Relaxed structures: amorphous Ge30S41Se29

A learned potential made each cell by melting and quenching, and DFT then relaxed it at 0 K.

A cell of the glass, with its volume free (Ge30S41Se29), relaxed in r2SCAN+rVV10:
100
Lattice="14.5195 0 0 0 14.5195 0 0 0 14.5195" pbc="T T T"
Ge 14.07 2.387 0.075
Se 6.292 7.524 0.165
Se 9.785 9.087 0.179
S 8.134 0.655 0.451
Se 11.658 10.467 0.5
Se 2.896 5.849 0.844
Se 12.885 6.742 0.786
Ge 7.861 5.931 1.013
Ge 3.05 11.116 0.991
S 13.552 0.553 1.291
S 6.426 4.29 1.481
S 0.046 3.968 1.646
Ge 5.079 6.088 1.639
Ge 11.502 1.281 1.749
Se 1.432 12.6 1.812
Se 3.361 1.917 1.85
Ge 12.812 8.737 1.996
Ge 2.2 3.975 2.122
S 4.161 9.927 2.496
S 0.391 9.037 2.603
Se 9.852 12.764 2.598
S 11.581 3.261 2.835
S 8.743 6.832 2.873
S 9.524 3.359 3.016
Ge 0.576 11.14 3.434
S 10.751 0.086 3.485
Se 11.142 8.883 3.631
S 5.1 6.867 3.761
S 7.579 10.561 4.005
S 13.188 12.073 4.008
Ge 3.164 2.024 4.215
S 4.76 12.956 4.298
Ge 7.181 6.429 4.406
Se 2.541 4.286 4.455
Ge 3.87 10.937 4.465
S 1.537 0.527 4.66
Ge 9.047 12.079 4.684
Ge 12.177 10.405 5.11
Ge 9.396 3.967 5.151
S 7.212 4.384 5.306
S 1.794 10.923 5.267
S 4.994 1.601 5.428
S 10.841 5.626 5.594
Se 8.078 13.966 5.748
Ge 7.007 9.652 5.95
Se 4.678 9.42 6.054
S 7.912 7.64 6.153
S 10.554 11.423 6.215
Ge 4.298 14.122 6.158
S 13.789 3.453 6.427
Se 13.476 9.028 6.536
Se 2.042 0.026 6.739
S 10.124 2.548 6.72
Ge 11.725 4.108 6.981
Ge 7.412 12.917 7.762
Se 7.735 10.596 8.002
Se 14.504 12.278 8.162
Se 5.143 13.424 8.248
Ge 14.227 4.041 8.545
S 1.193 5.741 8.457
S 2.675 9.805 8.536
Ge 12.589 9.691 8.634
Se 5.368 7.414 8.808
S 10.714 8.493 8.797
Se 8.59 5.523 8.907
S 12.45 11.919 8.864
Se 6.338 2.16 9.05
S 12.16 4.773 9.064
S 8.742 13.559 9.447
Se 0.229 2.04 9.699
Ge 1.029 10.744 9.697
Ge 3.873 8.713 10.083
Ge 7.662 3.763 10.21
S 14.066 9.134 10.231
Ge 7.109 6.717 10.307
Ge 7.636 0.729 10.433
Ge 1.852 5.697 10.595
S 3.187 3.951 10.971
Ge 10.302 8.606 10.982
Se 9.247 2.305 11.19
S 4.975 10.156 11.389
Se 1.685 12.213 11.421
S 2.621 7.572 11.526
Se 7.997 8.588 11.5
Ge 1.197 3.1 11.586
S 6.503 5.054 11.657
Se 10.895 10.852 11.722
S 0.14 5.064 11.901
S 11.622 7.074 11.885
S 6.318 14.467 12.073
Ge 3.302 10.976 12.61
S 12.621 10.397 12.922
Se 1.514 1.673 13.416
S 12.447 3.144 13.449
Se 7.762 13.594 13.511
Ge 10.923 7.058 14.011
Se 9.559 5.15 14.12
S 2.345 9.561 14.065
S 4.24 12.367 14.086
Se 10.127 1.578 14.341

A cell of the glass, with its volume free (Ge30S41Se29), relaxed in r2SCAN+rVV10:
100
Lattice="14.3338 0 0 0 14.3338 0 0 0 14.3338" pbc="T T T"
S 0.633 13.016 0.162
S 2.487 2.996 0.311
S 3.278 6.646 0.278
Ge 13.428 0.297 0.367
Se 5.377 1.056 0.357
Se 8.559 5.904 0.548
Se 12.82 10.2 0.661
Se 7.863 9.801 0.8
S 2.31 13.725 1.05
S 11.71 3.819 1.102
Ge 9.452 3.824 1.258
S 4.122 10.22 1.524
Ge 4.198 2.632 1.699
Ge 3.136 8.251 1.826
S 1.019 8.83 2.102
S 5.188 4.48 2.44
S 13.657 1.004 2.493
S 0.916 5.134 2.52
Se 11.962 7.204 2.641
Ge 12.055 2.528 2.874
Ge 7.747 10.616 3.036
S 7.032 12.738 2.963
S 10.183 1.372 3.309
S 3.287 1.603 3.475
Se 8.852 3.134 3.458
S 10.096 6.653 3.664
Ge 13.488 5.739 3.792
Se 3.83 7.51 3.941
Se 9.998 10.463 3.888
Se 0.109 12.4 4.198
Ge 2.076 5.957 4.255
S 3.675 12.636 4.447
Ge 4.973 3.997 4.628
Se 6.279 9.824 4.728
Se 5.049 1.63 4.81
Se 12.506 3.843 4.797
Ge 5.878 12.18 4.816
Ge 10.03 8.395 5.078
Se 0.805 10.404 5.236
S 0.35 6.772 5.408
S 2.942 4.362 5.557
Se 6.521 5.359 5.74
Ge 2.808 11.403 6.059
Ge 13.777 13.202 6.344
Se 12.002 8.25 6.449
S 13.155 0.983 6.529
Se 6.602 13.417 6.634
S 8.526 7.868 6.677
S 11.978 11.974 6.703
Se 4.21 10.269 7.444
Se 2.364 0.724 7.586
Se 0.174 4.036 7.738
Ge 5.198 5.369 7.751
Se 3.112 6.588 7.833
Se 1.451 12.882 7.78
Ge 10.256 8.303 8.034
Ge 0.254 1.729 8.076
Ge 6.23 11.678 8.354
Se 4.914 3.106 8.487
S 9.68 10.391 8.547
Ge 11.497 11.622 8.856
S 6.535 6.112 9.371
S 3.451 7.912 9.539
S 14.054 6.895 9.826
S 10.105 6.991 9.824
Se 13.336 10.534 9.925
S 10.549 13.335 9.93
Se 5.281 13.455 9.875
S 13.722 0.983 9.998
Ge 14.194 4.656 9.993
Ge 6.405 3.981 10.087
Se 8.534 2.947 10.244
Ge 12.073 6.528 10.798
S 12.193 4.287 10.9
S 7.584 10.786 11.025
S 3.076 6.547 11.108
S 1.524 3.794 11.218
Ge 9.306 12.179 11.407
Ge 0.703 1.761 11.645
Se 13.958 12.052 11.588
Ge 6.373 12.551 11.712
S 2.506 0.45 11.872
S 5.784 3.802 12.229
Ge 8.002 3.526 12.47
Se 5.532 8.672 12.47
S 10.487 10.64 12.465
S 8.147 13.739 12.477
S 9.023 5.502 12.76
S 11.94 7.446 12.835
Ge 3.316 7.963 12.813
S 1.829 9.654 12.856
Ge 12.27 11.667 13.238
S 13.703 2.113 13.402
S 5.01 12.183 13.428
Se 13.804 6.677 13.738
Ge 3.114 0.951 13.959
Se 8.749 2.078 14.155
S 11.518 13.57 14.193
Ge 0.313 8.852 14.317
Ge 5.679 10.21 14.263

A cell of the glass, with its volume free (Ge30S41Se29), relaxed in r2SCAN+rVV10:
100
Lattice="14.282 0 0 0 14.282 0 0 0 14.282" pbc="T T T"
Se 7.069 7.004 0.093
Ge 4.846 7.823 0.235
S 4.638 9.959 0.863
S 9.17 2.544 1.105
Ge 8.652 8.417 1.179
S 1.109 9.79 1.15
S 8.314 10.588 1.514
S 12.146 11.37 1.462
Ge 13.263 2.149 1.626
S 3.409 6.962 1.719
S 0.499 0.492 1.784
Ge 7.109 3.156 1.767
Se 14.141 4.348 1.793
Ge 3.014 9.14 2.181
S 5.707 1.618 2.542
Ge 13.734 10.253 2.584
Se 9.44 5.39 2.734
S 5.71 12.427 3.034
S 7.38 4.698 3.326
S 11.903 2.117 3.388
Se 9.161 7.602 3.351
Se 11.559 14.218 3.423
Se 13.07 8.144 3.504
Ge 13.914 13.844 3.658
Se 2.393 3.096 3.963
S 0.115 11.708 4.16
S 4.188 4.242 4.422
Se 3.144 9.652 4.495
Se 6.444 1.568 4.646
S 10.678 10.571 4.712
Ge 5.119 10.971 4.65
Se 2.652 0.853 4.86
Ge 6.505 13.489 4.851
Se 6.922 9.434 5.023
S 8.636 13.016 5.377
S 0.583 0.557 5.481
Ge 11.846 8.818 5.472
Ge 8.715 10.821 5.782
S 10.494 7.283 6.441
Se 4.951 12.566 6.392
Ge 4.134 4.852 6.588
Se 11.566 2.101 6.725
S 7.356 4.982 6.804
S 2.203 5.913 6.783
S 11.875 14.197 6.779
S 13.525 9.29 6.861
S 5.794 6.309 6.95
Se 2.003 11.29 7.26
S 4.521 3.053 7.901
Se 7.84 1.495 8.091
Se 9.053 10.555 8.119
Ge 6.654 3.525 8.354
Ge 9.953 8.358 8.355
S 13.608 5.741 8.509
Ge 10.079 2.202 8.583
Ge 13.388 7.96 8.648
S 10.274 4.403 8.931
Ge 1.506 6.168 8.897
Ge 12.511 14.011 8.908
Ge 3.046 11.796 9.132
S 0.309 0.513 9.206
Se 12.191 11.684 9.249
S 3.771 13.93 9.276
Se 8.175 7.415 9.574
Se 1.22 8.403 9.662
S 4.728 10.367 9.696
S 11.582 8.379 9.888
S 11.015 0.859 10.13
S 2.723 4.939 10.281
S 6.711 4.389 10.42
Ge 8.764 5.243 10.36
Se 7.469 12.966 10.372
Ge 13.39 11.585 11.244
Se 1.554 11.764 11.241
Ge 5.846 11.459 11.266
Ge 0.709 14.07 11.266
Ge 3.935 0.028 11.454
S 5.46 1.568 11.778
S 8.866 1.765 11.869
Ge 7.24 0.264 12.103
S 2.151 1.088 12.283
Ge 2.622 5.946 12.304
S 4.264 7.446 12.348
S 13.149 13.509 12.389
Se 13.669 2.879 12.464
Se 13.283 9.651 12.545
S 6.978 9.978 12.486
Se 9.686 5.137 12.572
S 10.219 11.677 12.789
Se 4.304 12.418 12.783
Se 0.431 6.608 12.89
Ge 8.443 3.3 13.41
S 2.813 4.196 13.686
Ge 8.196 11.414 13.729
Ge 0.574 4.451 13.848
Se 11.978 2.15 13.908
Ge 11.455 10.224 13.948
S 6.329 3.71 14.028
Se 10.554 8.058 14.059
Se 7.359 13.56 14.269

A cell of the glass, with its volume free (Ge30S41Se29), relaxed in r2SCAN+rVV10:
100
Lattice="14.3422 0 0 0 14.3422 0 0 0 14.3422" pbc="T T T"
S 1.159 1.245 0.19
Ge 2.855 2.74 0.331
S 4.726 1.463 0.48
Se 12.961 8.385 0.649
Se 0.124 11.918 0.744
Se 12.519 4.26 0.941
Ge 13.624 2.097 1.026
S 9.247 2.102 1.231
S 4.829 10.604 1.303
Ge 6.159 8.812 1.407
Ge 7.818 3.802 1.453
S 1.272 6.01 1.453
Ge 2.622 7.808 1.642
S 8.906 5.735 1.84
Se 9.977 11.637 1.815
Ge 14.12 9.895 2.047
S 11.424 13.236 2.341
Se 4.78 7.133 2.38
S 2.91 3.501 2.459
Ge 4.643 2.115 2.61
S 7.922 9.133 2.801
S 1.71 9.279 3.064
Se 13.588 1.945 3.384
Se 6.525 3.367 3.373
Se 7.997 14.301 3.429
Se 13.174 5.707 3.655
S 0.433 0.092 3.806
Ge 8.787 12.093 3.834
S 12.838 10.114 3.886
S 7.255 10.464 4.217
Ge 12.108 12.214 4.207
Se 4.217 0.46 4.252
Ge 6.414 0.312 5.133
Se 14.187 7.192 5.196
Se 9.36 4.36 5.254
Ge 11.485 5.433 5.279
S 10.298 11.94 5.504
Se 13.658 13.538 5.46
Se 10.651 7.776 5.617
S 6.912 7.047 5.8
S 6.845 2.132 6.385
S 1.416 4.026 6.459
Ge 8.851 6.325 6.47
S 3.587 6.736 6.54
Ge 14.236 5.592 6.942
S 5.02 9.837 6.927
Se 6.552 13.04 6.859
S 12.247 4.654 7.203
Se 1.44 9.945 7.234
Ge 6.609 8.438 7.553
Se 11.857 8.528 7.606
Se 2.041 1.098 7.725
Ge 3.347 8.59 7.761
S 8.381 9.782 7.82
Ge 2.56 5.302 7.908
Ge 7.24 0.681 8.039
Se 9.55 0.807 8.512
S 9.116 6.294 8.703
Se 0.781 6.555 8.889
Ge 9.816 8.44 8.874
S 11.067 11.944 9.139
Se 3.909 12.28 9.195
S 3.708 4.082 9.336
Se 6.04 7.042 9.389
Ge 0.676 10.583 9.394
Ge 2.216 13.898 9.482
Ge 2.028 2.557 9.641
Se 0.065 12.832 9.631
Se 5.664 1.149 9.77
Se 3.987 8.081 10.001
S 13.222 9.28 9.961
Ge 9.572 13.337 10.021
S 0.081 3.355 10.167
S 7.557 12.383 10.316
Ge 11.611 10.579 10.829
S 10.025 8.981 11.042
S 1.878 9.783 11.088
S 2.615 0.992 11.159
Ge 3.54 11.282 11.285
S 6.803 1.435 11.594
S 5.386 10.222 11.939
Ge 7.567 13.718 12.127
S 14.243 6.307 12.173
S 10.053 3.702 12.324
Se 9.927 13.973 12.278
Ge 0.345 3.928 12.497
Se 10.095 5.881 12.591
S 12.08 11.638 12.743
Se 2.889 4.136 12.832
S 3.344 12.66 13.048
S 14.139 11.168 13.097
Se 7.283 8.277 13.693
Ge 5.214 11.606 13.685
S 6.759 4.428 13.932
S 2.337 8.536 13.909
S 12.155 1.039 14.039
Ge 0.483 7.221 14.044
Ge 8.203 6.137 14.086
S 6.995 12.852 14.103
Ge 10.882 2.864 14.246

A cell of the glass, with its volume free (Ge30S41Se29), relaxed in r2SCAN+rVV10:
100
Lattice="14.1322 0 0 0 14.1322 0 0 0 14.1322" pbc="T T T"
S 13.18 3.52 0.219
S 13.422 10.625 0.307
S 2.972 2.926 0.365
Ge 5.401 9.696 0.669
S 9.85 10.102 0.66
Se 5.068 12.031 0.94
Se 11.762 7.098 0.968
Ge 9.251 0.431 1.091
Se 4.871 5.443 1.192
Ge 0.985 3.448 1.342
S 8.548 6.182 1.844
Se 11.294 13.63 1.871
S 1.288 5.507 2.146
Ge 10.476 11.437 2.357
S 7.601 0.929 2.546
Ge 6.455 6.647 2.466
S 1.01 8.722 2.495
Ge 13.773 10.478 2.498
Se 6.003 8.965 2.841
S 0.667 12.433 2.759
S 0.355 1.924 2.851
Se 8.351 11.492 3.357
S 11.898 10.325 3.701
Ge 8.684 5.507 3.984
Se 9.991 3.551 4.243
S 3.306 14.089 4.232
Ge 1.916 5.173 4.254
Ge 1.95 1.743 4.417
S 3.365 3.466 4.381
Ge 8.441 1.75 4.452
S 6.509 5.672 4.497
Ge 2.014 8.859 4.472
S 3.394 10.616 4.647
Ge 1.954 12.328 4.574
Se 3.394 6.968 4.817
S 6.375 2.039 5.277
S 0.034 5.017 5.449
S 9.319 7.189 5.36
Ge 8.75 12.418 5.489
S 11.351 7.188 5.628
Se 9.875 0.346 5.704
Se 0.19 8.91 5.957
S 6.699 12.256 6.415
S 0.724 12.542 6.422
Se 0.821 1.562 6.486
Se 9.869 10.836 6.845
Ge 0.807 3.806 7.182
Se 6.468 8.493 7.193
Ge 6.12 2.154 7.499
Ge 0.865 10.58 7.474
Ge 7.621 10.551 7.558
S 3.997 1.465 7.824
S 8.95 3.949 7.832
Ge 11.318 6.539 7.791
S 2.569 4.941 7.926
S 10.968 4.316 7.952
S 5.877 4.258 8.267
S 2.92 10.124 8.256
Se 13.512 6.951 8.623
S 13.074 10.72 8.633
S 10.005 8.037 8.841
Ge 3.893 3.415 8.893
Se 7.36 0.806 8.964
Se 13.725 3.167 9.094
Ge 6.812 8.329 9.527
Ge 8.807 2.555 9.635
S 1.932 13.111 9.85
Se 7.537 10.568 9.921
Se 10.808 1.353 10.157
Ge 13.537 5.235 10.23
Se 8.64 6.938 10.2
Ge 2.682 11.066 10.267
S 4.92 7.559 10.441
Se 9.699 13.396 10.427
Ge 13.359 10.56 10.854
S 3.987 3.549 11.138
Se 8.06 3.934 11.445
S 1.294 5.406 11.43
S 4.597 11.221 11.392
Se 1.27 9.633 11.504
Se 11.626 5.148 11.634
Se 11.612 9.114 11.614
S 12.957 12.622 11.673
Ge 0.884 13.41 11.781
Se 0.642 1.59 11.981
S 4.579 0.523 12.31
Ge 2.913 2.029 12.433
Se 9.875 12.577 12.594
Ge 5.293 7.62 12.655
Se 7.756 2.271 13.006
Ge 3.971 12.622 13.038
Se 0.694 6.762 13.057
S 6.926 9.037 13.264
S 5.809 5.534 13.354
Ge 12.862 5.62 13.619
S 1.847 12.598 13.621
Se 3.524 8.54 13.937
S 8.151 13.122 13.872
S 9.797 2.226 14.02
Ge 11.754 9.233 13.993

A cell of the glass, with its volume free (Ge30S41Se29), relaxed in r2SCAN+rVV10:
100
Lattice="14.5564 0 0 0 14.5564 0 0 0 14.5564" pbc="T T T"
Se 7.744 2.081 0.268
Se 2.32 9.066 0.362
Ge 7.881 8.252 0.623
Ge 4.828 12.416 0.628
S 8.389 6.097 0.796
S 5.647 8.334 0.958
Ge 1.6 11.254 0.987
S 6.736 11.551 1.339
Ge 5.81 1.231 1.355
S 4.539 3.06 1.517
Se 2.61 1.989 1.919
Se 10.651 3.405 1.872
Se 12.988 3.569 2.022
Se 9.715 13.714 2.037
Se 9.439 9.338 2.055
Se 14.242 14.54 2.096
S 14.35 10.991 2.206
S 3.349 11.836 2.21
Ge 7.597 13.014 2.781
Se 0.981 5.424 3.188
Se 6.021 0.103 3.42
Ge 13.443 1.721 3.488
Ge 14.336 12.74 3.676
Ge 1.921 3.323 3.781
Ge 8.304 9.69 4.095
Ge 10.404 3.193 4.221
S 3.126 8.113 4.386
S 6.498 8.402 4.359
S 8.205 2.872 4.593
Se 11.489 1.145 4.681
Se 8.037 11.951 4.808
S 12.557 12.444 4.895
S 0.451 2.19 5.021
Ge 2.392 6.09 4.96
S 1.572 12.896 4.995
Se 3.673 4.102 5.186
S 11.379 4.94 5.241
S 14.447 9.684 5.675
Se 9.772 8.883 5.787
Ge 1.834 8.721 6.128
S 6.031 8.984 6.267
Ge 0.902 11.461 6.626
S 7.954 5.643 6.745
Ge 8.144 3.422 6.75
Ge 13.085 13.94 6.773
S 1.516 6.66 6.947
Ge 8.028 9.224 7.338
S 2.757 10.354 7.312
Ge 11.416 4.242 7.357
Se 10.623 13.717 7.36
S 9.95 2.641 7.787
Se 6.293 2.42 7.863
S 13.393 3.362 7.886
Se 7.813 11.454 8.068
Se 11.482 9.974 8.358
Se 14.359 12.439 8.389
S 11.129 6.078 8.611
Ge 10.099 11.89 8.639
S 5.006 5.922 8.664
Ge 8.895 6.085 8.719
Se 8.181 8.185 9.436
Ge 6.19 4.176 9.461
Ge 13.154 2.628 9.993
S 14.115 8.298 10.061
S 6.514 13.274 10.062
S 12.54 0.497 10.286
S 8.202 4.671 10.29
Ge 12.195 9.43 10.524
S 0.741 2.973 10.587
Ge 4.239 6.01 10.743
S 8.844 1.215 10.843
S 2.017 6.265 10.763
S 3.249 13.767 10.835
S 2.357 10.424 10.9
S 10.075 12.225 10.871
Se 5.17 0.164 11.166
S 11.588 3.549 11.293
Ge 8.386 13.622 11.257
Se 4.904 3.824 11.453
Ge 0.394 9.714 11.537
Ge 10.942 1.407 11.565
Se 5.104 7.909 11.85
Se 13.14 11.153 11.917
Se 11.131 7.879 12.023
Ge 2.918 12.077 12.332
Se 0.741 2.898 12.767
Ge 1.645 6.228 12.943
S 8.221 9.253 13.188
S 4.766 11.294 13.256
S 14.492 4.873 13.38
S 10.251 9.411 13.35
S 7.979 13.127 13.376
Se 0.459 8.332 13.675
Se 11.251 0.671 13.78
Se 6.999 5.241 13.833
S 1.257 12.59 13.757
Ge 5.208 6.824 13.927
S 3.272 5.721 14.368
Ge 9.078 0.117 14.542
S 4.588 14.52 14.539
